Relaxed crystal structures

Ca2Ga2SiO6(OH)2 (I-42m), relaxed in r2SCAN+rVV10:
{"group": "I-42m", "cell": {"a": 8.902, "c": 8.876}, "sites": [["Ca", "8i", 0.1399, 0.1399, 0.358], ["Ga", "8f", 0.2559, 0, 0], ["H", "8i", 0.1857, 0.1857, 0.6592], ["Si", "4d", 0, 0.5, 0.25], ["O", "8i", 0.115, 0.115, 0.6182], ["O", "8i", 0.1499, 0.1499, 0.0905], ["O", "16j", 0.0879, 0.3766, 0.8539]]}

CaHBO3 (P21), relaxed in r2SCAN+rVV10:
{"group": "P2_1", "cell": {"a": 6.66, "b": 5.414, "c": 3.515, "beta": 85.65}, "sites": [["Ca", "2a", 0.1441, 0.25, 0.7438], ["B", "2a", 0.2765, 0.7556, 0.2667], ["O", "2a", 0.1928, 0.5308, 0.2281], ["O", "2a", 0.1722, 0.9689, 0.2313], ["O", "2a", 0.4769, 0.7696, 0.3789], ["H", "2a", 0.5001, 0.9396, 0.4581]]}

CaSn(OH)6 (R3), relaxed in r2SCAN+rVV10:
{"group": "R3", "cell": {"a": 5.643, "c": 14.445}, "sites": [["Sn", "3a", 0, 0, 0], ["Ca", "3a", 0, 0, 0.4999], ["O", "9b", 0.6775, 0.0412, 0.2502], ["O", "9b", 1.0072, 0.3071, 0.0792], ["H", "9b", 0.7246, 0.9339, 0.2908], ["H", "9b", 0.8698, 0.2148, 0.1272]]}

CaSi(OH)6 (R3), relaxed in r2SCAN+rVV10:
{"group": "R3", "cell": {"a": 5.36, "c": 13.628}, "sites": [["Si", "3a", 0, 0, 0], ["Ca", "3a", 0, 0, 0.5027], ["O", "9b", 0.6795, 0.0678, 0.2571], ["O", "9b", 0.0092, 0.2808, 0.0743], ["H", "9b", 0.7246, 0.9495, 0.2991], ["H", "9b", 0.8691, 0.1946, 0.1271]]}

CaGe(OH)6 (R3), relaxed in r2SCAN+rVV10:
{"group": "R3", "cell": {"a": 5.464, "c": 13.928}, "sites": [["Ge", "3a", 0, 0, 0], ["Ca", "3a", 0, 0, 0.5023], ["O", "9b", 0.6797, 0.0574, 0.2547], ["O", "9b", 0.0086, 0.2913, 0.0765], ["H", "9b", 0.7232, 0.9446, 0.2978], ["H", "9b", 0.8698, 0.199, 0.1274]]}

CaPt(OH)6 (R3), relaxed in r2SCAN+rVV10:
{"group": "R3", "cell": {"a": 5.59, "c": 13.914}, "sites": [["Pt", "3a", 0, 0, 0], ["Ca", "3a", 0, 0, 0.4997], ["O", "9b", 0.6784, 0.0419, 0.2519], ["O", "9b", 0.9984, 0.2986, 0.0786], ["H", "9b", 0.7154, 0.9321, 0.2973], ["H", "9b", 0.8667, 0.2025, 0.1305]]}

CaPt(OH)6 (P-31c), relaxed in r2SCAN+rVV10:
{"group": "P-31c", "cell": {"a": 5.785, "c": 9.189}, "sites": [["Ca", "2c", "1/3", "2/3", 0.25], ["Pt", "2a", 0, 0, 0.25], ["O", "12i", 0.02, 0.2966, 0.1253], ["H", "12i", 0.1231, 0.3384, 0.5541]]}

CaNi(OH)6 (R3), relaxed in r2SCAN+rVV10:
{"group": "R3", "cell": {"a": 5.413, "c": 13.609}, "sites": [["Ni", "3a", 0, 0, 0], ["Ca", "3a", 0, 0, 0.5037], ["O", "9b", 0.684, 0.06, 0.2548], ["O", "9b", 0.0026, 0.2849, 0.076], ["H", "9b", 0.7205, 0.9469, 0.302], ["H", "9b", 0.8682, 0.1854, 0.1295]]}

LiCaAl(OH)6 (R3), relaxed in r2SCAN+rVV10:
{"group": "R3", "cell": {"a": 5.355, "c": 14.372}, "sites": [["Al", "3a", 0, 0, 0], ["Ca", "3a", 0, 0, 0.4913], ["Li", "3a", 0, 0, 0.6975], ["O", "9b", 0.6704, 0.0419, 0.2562], ["O", "9b", 0.9767, 0.28, 0.078], ["H", "9b", 0.7576, 0.9441, 0.2867], ["H", "9b", 0.8765, 0.1851, 0.1354]]}

LiCaAl(OH)6 (P1), relaxed in r2SCAN+rVV10:
{"group": "P1", "cell": {"a": 5.233, "b": 5.357, "c": 5.573, "alpha": 64.24, "beta": 65.24, "gamma": 60.97}, "sites": [["Li", "1a", 0, 0, 0], ["Ca", "1a", 0.2517, 0.2142, 0.399], ["Al", "1a", 0.7397, 0.6958, 0.9163], ["O", "1a", 0.1289, 0.4731, 0.7156], ["O", "1a", 0.3513, 0.9222, 0.1279], ["O", "1a", 0.5334, 0.7627, 0.671], ["O", "1a", 0.6757, 0.3287, 0.1439], ["O", "1a", 0.8347, 0.0504, 0.6931], ["O", "1a", 0.9248, 0.6412, 0.1768], ["H", "1a", 0.2201, 0.3073, 0.8579], ["H", "1a", 0.2909, 0.7747, 0.2939], ["H", "1a", 0.4049, 0.6506, 0.7372], ["H", "1a", 0.665, 0.2299, 0.7236], ["H", "1a", 0.7459, 0.2589, 0.3063], ["H", "1a", 0.7745, 0.6879, 0.3463]]}

LiCaCo(OH)6 (P1), relaxed in r2SCAN+rVV10:
{"group": "P1", "cell": {"a": 5.225, "b": 5.351, "c": 5.566, "alpha": 64.37, "beta": 64.83, "gamma": 60.59}, "sites": [["Li", "1a", 0, 0, 0], ["Ca", "1a", 0.2541, 0.2099, 0.4077], ["Co", "1a", 0.7412, 0.6951, 0.9254], ["O", "1a", 0.1335, 0.4668, 0.7224], ["O", "1a", 0.352, 0.9196, 0.134], ["O", "1a", 0.5376, 0.7621, 0.6729], ["O", "1a", 0.6766, 0.3317, 0.15], ["O", "1a", 0.8369, 0.0514, 0.6982], ["O", "1a", 0.9302, 0.6388, 0.1814], ["H", "1a", 0.2149, 0.3048, 0.8721], ["H", "1a", 0.2959, 0.7667, 0.297], ["H", "1a", 0.4151, 0.6408, 0.755], ["H", "1a", 0.6536, 0.2235, 0.7325], ["H", "1a", 0.7488, 0.2695, 0.3097], ["H", "1a", 0.7719, 0.6857, 0.351]]}

LiCaCo(OH)6 (R3), relaxed in r2SCAN+rVV10:
{"group": "R3", "cell": {"a": 5.459, "c": 13.934}, "sites": [["Co", "3a", 0, 0, 0], ["Ca", "3a", 0, 0, 0.3394], ["Li", "3a", 0, 0, 0.6816], ["O", "9b", 0.2995, 0.2786, 0.0791], ["O", "9b", 0.2896, -0.0007, 0.9216], ["H", "9b", 0.287, 0.1797, 0.1385], ["H", "9b", 0.3339, 0.1401, 0.8725]]}

LiCaCo(OH)6 (P-31c), relaxed in r2SCAN+rVV10:
{"group": "P-31c", "cell": {"a": 5.466, "c": 9.218}, "sites": [["Co", "2a", 0, 0, 0.25], ["Ca", "2c", "1/3", "2/3", 0.25], ["Li", "2d", "2/3", "1/3", 0.25], ["O", "12i", 0.9889, 0.2862, 0.1321], ["H", "12i", 0.8611, 0.1901, 0.052]]}
